Relaxed structures: Fd-3m Si(110) on Cmc21 Bi2SiO5(100)

4 cells of Si(110) on 3 of Bi2SiO5(100), with [001] along [010]; the film is strained by +3.7% and +0.7% in the plane and −0.8% along its normal. The learned potential PET-MAD placed the film on the substrate, for up to three pairs of terminations. DFT then relaxed up to 6 Å on each side of the interface, with the rest of the substrate held and the rest of the film rigid, and the same atoms of each slab alone.

The interface (Bi36H8O90Si114), relaxed in r2SCAN+rVV10:
248
Lattice="0 5.467 0 -15.9303 0 0 0 0 60.48" pbc="T T F"
O -11.598 0.545 7.196
O -6.288 0.545 7.196
O -0.978 0.545 7.196
O -14.254 4.925 7.197
O -8.944 4.925 7.197
O -3.634 4.925 7.197
Bi -13.354 0.997 8.185
Bi -8.044 0.997 8.185
Bi -2.734 0.997 8.185
Bi -10.701 4.471 8.183
Bi -5.391 4.471 8.183
Bi -0.081 4.471 8.183
O -15.433 0.622 9.621
O -10.123 0.622 9.621
O -4.813 0.622 9.621
O -12.776 4.851 9.623
O -7.466 4.851 9.623
O -2.156 4.851 9.623
O -11.79 2.574 10.527
O -6.48 2.574 10.527
O -1.17 2.574 10.527
O -14.447 2.9 10.527
O -9.136 2.9 10.527
O -3.826 2.9 10.527
Si -15.662 1.761 10.739
Si -10.352 1.761 10.739
Si -5.041 1.761 10.739
Si -13.007 3.71 10.739
Si -7.697 3.71 10.739
Si -2.386 3.71 10.739
O -15.591 1.185 12.245
O -10.281 1.185 12.245
O -4.971 1.185 12.245
O -12.936 4.289 12.243
O -7.626 4.289 12.243
O -2.316 4.289 12.243
Bi -13.254 1.211 13.258
Bi -7.944 1.211 13.258
Bi -2.634 1.211 13.258
Bi -15.909 4.256 13.258
Bi -10.599 4.256 13.258
Bi -5.289 4.256 13.258
O -11.825 0.052 14.54
O -6.514 0.052 14.54
O -1.204 0.052 14.54
O -14.48 5.415 14.54
O -9.17 5.415 14.54
O -3.86 5.415 14.54
O -14.48 2.681 14.552
O -9.17 2.681 14.552
O -3.86 2.681 14.552
O -11.825 2.786 14.552
O -6.514 2.786 14.552
O -1.204 2.786 14.552
Bi -15.909 1.523 15.835
Bi -10.599 1.523 15.835
Bi -5.289 1.523 15.835
Bi -13.254 3.944 15.835
Bi -7.944 3.944 15.835
Bi -2.634 3.944 15.835
O -12.883 1.783 16.941
O -7.573 1.783 16.941
O -2.263 1.783 16.941
O -15.538 3.684 16.941
O -10.228 3.684 16.941
O -4.918 3.684 16.941
O -14.409 0.13 18.33
O -9.098 0.13 18.33
O -3.788 0.13 18.33
Si -12.992 0.979 18.33
Si -7.682 0.979 18.33
Si -2.372 0.979 18.33
Si -15.647 4.488 18.33
Si -10.337 4.488 18.33
Si -5.027 4.488 18.33
O -11.753 5.337 18.33
O -6.443 5.337 18.33
O -1.133 5.337 18.33
O -12.883 1.783 19.719
O -7.573 1.783 19.719
O -2.263 1.783 19.719
O -15.538 3.684 19.719
O -10.228 3.684 19.719
O -4.918 3.684 19.719
Bi -15.909 1.523 20.825
Bi -10.599 1.523 20.825
Bi -5.289 1.523 20.825
Bi -13.254 3.944 20.825
Bi -7.944 3.944 20.825
Bi -2.634 3.944 20.825
O -11.825 0.052 22.119
O -6.514 0.052 22.119
O -1.204 0.052 22.119
O -14.48 2.681 22.108
O -9.17 2.681 22.108
O -3.86 2.681 22.108
O -11.825 2.786 22.108
O -6.514 2.786 22.108
O -1.204 2.786 22.108
O -14.48 5.415 22.119
O -9.17 5.415 22.119
O -3.86 5.415 22.119
Bi -13.254 1.211 23.402
Bi -7.944 1.211 23.402
Bi -2.634 1.211 23.402
Bi -15.909 4.256 23.402
Bi -10.599 4.256 23.402
Bi -5.289 4.256 23.402
O -15.614 1.104 24.326
O -4.922 0.981 24.421
O -10.164 0.849 24.551
O -12.846 4.353 24.63
O -2.318 4.618 24.59
O -7.379 4.65 24.72
O -9.143 2.952 25.627
Si -5.05 1.708 25.849
Si -15.739 1.763 25.791
Si -10.21 1.711 25.913
O -6.544 2.427 25.9
O -1.187 2.676 25.87
O -3.842 2.845 25.856
Si -7.679 3.63 25.914
Si -2.457 3.729 25.911
O -11.718 2.362 26.018
O -14.41 2.725 25.992
Si -12.937 3.486 25.99
O -15.854 0.709 26.992
O -4.893 0.821 27.184
O -9.726 1.011 27.284
O -7.707 4.177 27.441
O -12.78 4.262 27.402
O -2.455 4.442 27.375
Bi -2.725 0.946 28.112
Bi -7.647 0.661 28.166
Bi -14.028 0.496 28.294
Bi -0.235 3.811 28.891
Bi -10.771 4.157 28.877
Bi -5.06 3.217 29.291
O -1.155 0.34 29.618
O -14.469 2.563 29.629
O -6.169 5.055 29.848
O -8.998 5.446 29.764
O -3.886 0.784 29.943
O -12.212 5.384 29.871
Si -5.175 0.422 30.888
Si -2.189 2.929 30.9
Si -8.817 0.956 31.13
Si -0.855 0.986 31.131
Si -10.693 2.398 31.142
Si -14.57 1.975 31.174
Si -6.698 2.146 31.198
Si -12.454 0.831 31.261
Si -14.626 3.602 32.947
Si -6.687 3.614 33.033
Si -4.67 4.9 32.967
Si -8.655 5.002 33.027
Si -0.703 4.991 32.993
Si -10.621 3.65 33.106
Si -2.653 3.669 33.062
Si -12.612 4.916 33.116
Si -12.648 0.914 34.948
Si -8.642 0.896 34.943
Si -4.684 0.878 34.871
Si -0.66 0.9 34.919
Si -10.63 2.207 34.95
Si -6.669 2.227 34.931
Si -2.673 2.202 34.904
Si -14.63 2.26 34.907
Si -14.629 3.624 36.826
Si -10.647 3.624 36.826
Si -6.664 3.624 36.826
Si -2.681 3.624 36.826
Si -12.638 4.962 36.826
Si -8.655 4.962 36.826
Si -4.673 4.962 36.826
Si -0.69 4.962 36.826
Si -12.638 0.891 38.731
Si -8.655 0.891 38.731
Si -4.673 0.891 38.731
Si -0.69 0.891 38.731
Si -14.629 2.228 38.731
Si -10.646 2.228 38.731
Si -6.664 2.228 38.731
Si -2.681 2.228 38.731
Si -14.629 3.624 40.637
Si -10.647 3.624 40.637
Si -6.664 3.624 40.637
Si -2.681 3.624 40.637
Si -12.638 4.962 40.637
Si -8.655 4.962 40.637
Si -4.673 4.962 40.637
Si -0.69 4.962 40.637
Si -12.638 0.891 42.542
Si -8.655 0.891 42.542
Si -4.673 0.891 42.542
Si -0.69 0.891 42.542
Si -14.629 2.228 42.542
Si -10.646 2.228 42.542
Si -6.664 2.228 42.542
Si -2.681 2.228 42.542
Si -14.629 3.624 44.447
Si -10.647 3.624 44.447
Si -6.664 3.624 44.447
Si -2.681 3.624 44.447
Si -12.638 4.962 44.447
Si -8.655 4.962 44.447
Si -4.673 4.962 44.447
Si -0.69 4.962 44.447
Si -12.638 0.891 46.352
Si -8.655 0.891 46.352
Si -4.673 0.891 46.352
Si -0.69 0.891 46.352
Si -14.629 2.228 46.352
Si -10.646 2.228 46.352
Si -6.664 2.228 46.352
Si -2.681 2.228 46.352
Si -14.626 3.628 48.25
Si -10.643 3.628 48.25
Si -6.66 3.628 48.25
Si -2.678 3.628 48.25
Si -12.634 4.962 48.251
Si -8.652 4.962 48.251
Si -4.669 4.962 48.251
Si -0.686 4.962 48.251
Si -12.632 0.901 50.146
Si -8.649 0.901 50.146
Si -4.667 0.901 50.146
Si -0.684 0.901 50.146
Si -14.622 2.227 50.148
Si -10.639 2.227 50.148
Si -6.657 2.227 50.148
Si -2.674 2.227 50.148
Si -14.618 3.65 52.02
Si -10.636 3.65 52.02
Si -6.653 3.65 52.02
Si -2.671 3.65 52.02
Si -12.627 4.948 52.018
Si -8.644 4.948 52.018
Si -4.662 4.948 52.018
Si -0.679 4.948 52.018
H -12.627 0.318 53.258
H -8.644 0.318 53.258
H -4.662 0.318 53.258
H -0.679 0.318 53.258
H -14.614 2.812 53.258
H -10.631 2.812 53.258
H -6.649 2.812 53.258
H -2.666 2.812 53.258

The strained slab of Fd-3m Si(110) alone (H8Si96), relaxed in r2SCAN+rVV10:
104
Lattice="0 5.467 0 -15.9303 0 0 0 0 35.84" pbc="T T F"
Si -14.666 2.329 6.845
Si -6.702 2.329 6.845
Si -10.684 2.28 6.899
Si -2.719 2.28 6.899
Si -12.695 1.223 7.506
Si -8.674 1.224 7.507
Si -4.73 1.223 7.506
Si -0.708 1.224 7.506
Si -14.665 3.578 8.85
Si -6.7 3.578 8.85
Si -10.683 3.593 8.851
Si -2.718 3.593 8.851
Si -12.678 4.869 8.896
Si -8.688 4.869 8.897
Si -4.713 4.869 8.896
Si -0.723 4.869 8.897
Si -12.673 0.892 10.774
Si -8.694 0.893 10.775
Si -4.708 0.892 10.774
Si -0.728 0.893 10.775
Si -14.666 2.223 10.776
Si -10.684 2.229 10.772
Si -6.7 2.223 10.776
Si -2.718 2.229 10.772
Si -14.666 3.615 12.684
Si -10.684 3.615 12.684
Si -6.701 3.615 12.684
Si -2.719 3.615 12.684
Si -12.675 4.953 12.684
Si -8.693 4.953 12.684
Si -4.71 4.953 12.684
Si -0.727 4.953 12.684
Si -12.675 0.881 14.589
Si -8.693 0.881 14.589
Si -4.71 0.881 14.589
Si -0.728 0.881 14.589
Si -14.666 2.219 14.589
Si -10.684 2.219 14.589
Si -6.701 2.219 14.589
Si -2.719 2.219 14.589
Si -14.666 3.615 16.494
Si -10.684 3.615 16.494
Si -6.701 3.615 16.494
Si -2.719 3.615 16.494
Si -12.675 4.953 16.494
Si -8.693 4.953 16.494
Si -4.71 4.953 16.494
Si -0.727 4.953 16.494
Si -12.675 0.881 18.399
Si -8.693 0.881 18.399
Si -4.71 0.881 18.399
Si -0.728 0.881 18.399
Si -14.666 2.219 18.399
Si -10.684 2.219 18.399
Si -6.701 2.219 18.399
Si -2.719 2.219 18.399
Si -14.666 3.615 20.305
Si -10.684 3.615 20.305
Si -6.701 3.615 20.305
Si -2.719 3.615 20.305
Si -12.675 4.953 20.305
Si -8.693 4.953 20.305
Si -4.71 4.953 20.305
Si -0.727 4.953 20.305
Si -12.675 0.881 22.21
Si -8.693 0.881 22.21
Si -4.71 0.881 22.21
Si -0.728 0.881 22.21
Si -14.666 2.219 22.21
Si -10.684 2.219 22.21
Si -6.701 2.219 22.21
Si -2.719 2.219 22.21
Si -14.663 3.619 24.108
Si -10.68 3.619 24.108
Si -6.698 3.619 24.108
Si -2.715 3.619 24.108
Si -12.672 4.953 24.108
Si -8.689 4.953 24.108
Si -4.706 4.953 24.108
Si -0.724 4.953 24.108
Si -12.669 0.892 26.003
Si -8.686 0.892 26.003
Si -4.704 0.892 26.003
Si -0.721 0.892 26.003
Si -14.659 2.217 26.006
Si -10.676 2.217 26.006
Si -6.694 2.217 26.006
Si -2.711 2.217 26.006
Si -14.656 3.641 27.877
Si -10.673 3.641 27.877
Si -6.691 3.641 27.877
Si -2.708 3.641 27.877
Si -12.664 4.939 27.876
Si -8.681 4.939 27.876
Si -4.699 4.939 27.876
Si -0.716 4.939 27.876
H -12.664 0.308 29.115
H -8.681 0.308 29.115
H -4.699 0.308 29.115
H -0.716 0.308 29.115
H -14.651 2.803 29.116
H -10.668 2.803 29.116
H -6.686 2.803 29.116
H -2.703 2.803 29.116
